Relaxed crystal structures

MoB6O12 (R-3), relaxed in r2SCAN+rVV10:
{"group": "R-3", "cell": {"a": 7.234, "c": 15.76}, "sites": [["Mo", "3a", 0, 0, 0], ["B", "18f", 0.4512, 0.2558, 0.0757], ["O", "18f", 0.2369, 0.1767, 0.0697], ["O", "18f", 0.5279, 0.1162, 0.078]]}

MoB6O12 (R-3), relaxed in r2SCAN+rVV10:
{"group": "R-3", "cell": {"a": 7.127, "c": 16.13}, "sites": [["Mo", "3a", 0, 0, 0], ["B", "18f", 0.4483, 0.264, 0.924], ["O", "18f", 0.2345, 0.1948, 0.9324], ["O", "18f", 0.5176, 0.1148, 0.9204]]}

MoB6O12 (R-3), relaxed in r2SCAN+rVV10:
{"group": "R-3", "cell": {"a": 10.818, "c": 5.771}, "sites": [["Mo", "3a", 0, 0, 0], ["B", "18f", 0.2448, 0.2495, 0.7134], ["O", "18f", 0.1164, 0.1608, 0.8139], ["O", "18f", 0.3689, 0.2844, 0.8276]]}

B6PoO12 (R-3), relaxed in r2SCAN+rVV10:
{"group": "R-3", "cell": {"a": 10.777, "c": 5.876}, "sites": [["Po", "3a", 0, 0, 0], ["B", "18f", 0.2369, 0.2561, 0.7219], ["O", "18f", 0.0961, 0.1746, 0.7902], ["O", "18f", 0.3503, 0.2718, 0.846]]}

UB6O12 (R-3), relaxed in r2SCAN+rVV10:
{"group": "R-3", "cell": {"a": 11.223, "c": 5.857}, "sites": [["U", "3a", 0, 0, 0], ["B", "18f", 0.2498, 0.2554, 0.7054], ["O", "18f", 0.1245, 0.1721, 0.8043], ["O", "18f", 0.3692, 0.2903, 0.8191]]}

NpB6O12 (R-3), relaxed in r2SCAN+rVV10:
{"group": "R-3", "cell": {"a": 11.089, "c": 5.895}, "sites": [["Np", "3a", 0, 0, 0], ["B", "18f", 0.2475, 0.2566, 0.7113], ["O", "18f", 0.1185, 0.1744, 0.8057], ["O", "18f", 0.3662, 0.2877, 0.8268]]}

PuB6O12 (R-3), relaxed in r2SCAN+rVV10:
{"group": "R-3", "cell": {"a": 10.97, "c": 5.946}, "sites": [["Pu", "3a", 0, 0, 0], ["B", "18f", 0.246, 0.2579, 0.7151], ["O", "18f", 0.114, 0.1776, 0.806], ["O", "18f", 0.3643, 0.2865, 0.8321]]}

CrB6O12 (R-3), relaxed in r2SCAN+rVV10:
{"group": "R-3", "cell": {"a": 10.379, "c": 5.818}, "sites": [["Cr", "3a", 0, 0, 0], ["B", "18f", 0.238, 0.2503, 0.7287], ["O", "18f", 0.1005, 0.164, 0.8235], ["O", "18f", 0.3632, 0.2771, 0.8451]]}

TcB6O12 (P-1), relaxed in r2SCAN+rVV10:
{"group": "P-1", "cell": {"a": 5.828, "b": 6.35, "c": 6.481, "alpha": 111.53, "beta": 106.95, "gamma": 106.89}, "sites": [["Tc", "1a", 0, 0, 0], ["B", "2i", 0.033, 0.7633, 0.5032], ["B", "2i", 0.2598, 0.7303, 0.2244], ["B", "2i", 0.4715, 0.5125, 0.7428], ["O", "2i", 0.0713, 0.9401, 0.7269], ["O", "2i", 0.1061, 0.7562, 0.0396], ["O", "2i", 0.2042, 0.4497, 0.6448], ["O", "2i", 0.2385, 0.8018, 0.4417], ["O", "2i", 0.3578, 0.2605, 0.2147], ["O", "2i", 0.4428, 0.6445, 0.1955]]}

NpB6O12 (P1), relaxed in r2SCAN+rVV10:
{"group": "P1", "cell": {"a": 4.256, "b": 5.103, "c": 9.897, "alpha": 94.23, "beta": 95.13, "gamma": 97.1}, "sites": [["Np", "1a", 0, 0, 0], ["B", "1a", 0.2291, 0.4656, 0.3148], ["B", "1a", 0.3102, 0.885, 0.4647], ["B", "1a", 0.4927, 0.7106, 0.7825], ["B", "1a", 0.6752, 0.2889, 0.2178], ["B", "1a", 0.8578, 0.1049, 0.5408], ["B", "1a", 0.9576, 0.5254, 0.6902], ["O", "1a", 0.0043, 0.2814, 0.2377], ["O", "1a", 0.0248, 0.2741, 0.9036], ["O", "1a", 0.1377, 0.6712, 0.3899], ["O", "1a", 0.1688, 0.0784, 0.5293], ["O", "1a", 0.277, 0.5777, 0.6831], ["O", "1a", 0.4374, 0.8508, 0.8946], ["O", "1a", 0.5315, 0.1489, 0.1053], ["O", "1a", 0.5394, 0.4307, 0.3132], ["O", "1a", 0.6336, 0.9158, 0.473], ["O", "1a", 0.7782, 0.3132, 0.6193], ["O", "1a", 0.8165, 0.7073, 0.7675], ["O", "1a", 0.9701, 0.7256, 0.0954]]}

NpB6O12 (C2/c), relaxed in r2SCAN+rVV10:
{"group": "C2/c", "cell": {"a": 26.98, "b": 4.25, "c": 10.187, "beta": 133.81}, "sites": [["Np", "4e", 0, 0.9314, 0.25], ["B", "8f", 0.1095, 0.5233, 0.3248], ["B", "8f", 0.1564, 0.0355, 0.3269], ["B", "8f", 0.2312, 0.0334, 0.2672], ["O", "8f", 0.0493, 0.9245, 0.4837], ["O", "8f", 0.0528, 0.421, 0.2805], ["O", "8f", 0.1164, 0.8512, 0.336], ["O", "8f", 0.16, 0.349, 0.3604], ["O", "8f", 0.193, 0.9036, 0.2957], ["O", "8f", 0.2306, 0.3502, 0.2452]]}
